Relaxed structures: Cu3Al with Co on 2 of 18 Cu sites

The cell and atoms relaxed within their starting symmetry. The learned potential PET-MAD chose the sites of any additives.

The crystal (Al6Co2Cu16), relaxed in r2SCAN:
24
Lattice="6.0416 0.0447 -0.0855 2.8321 6.0822 0.0594 0.3623 1.3901 7.8716" pbc="T T T"
Co 5.432 1.463 0.111
Cu 6.433 5.827 0.464
Al 3.836 5.63 0.875
Cu 1.975 3.895 1.17
Cu 5.472 3.722 1.494
Al 3.599 1.992 1.772
Cu 1.013 1.752 2.135
Cu 8.003 6.184 2.415
Cu 5.476 5.918 2.833
Cu 3.591 4.242 3.112
Al 7.1 4.038 3.459
Cu 5.206 2.363 3.69
Co 2.613 2.123 4.087
Al 3.606 6.523 4.433
Cu 7.049 6.326 4.767
Cu 5.179 4.607 5.056
Cu 2.646 4.396 5.475
Cu 6.807 2.712 5.665
Al 4.23 2.455 6.035
Cu 5.17 6.859 6.39
Cu 8.674 6.631 6.724
Al 6.778 4.941 7.01
Cu 4.236 4.734 7.427
Cu 2.374 3.035 7.667
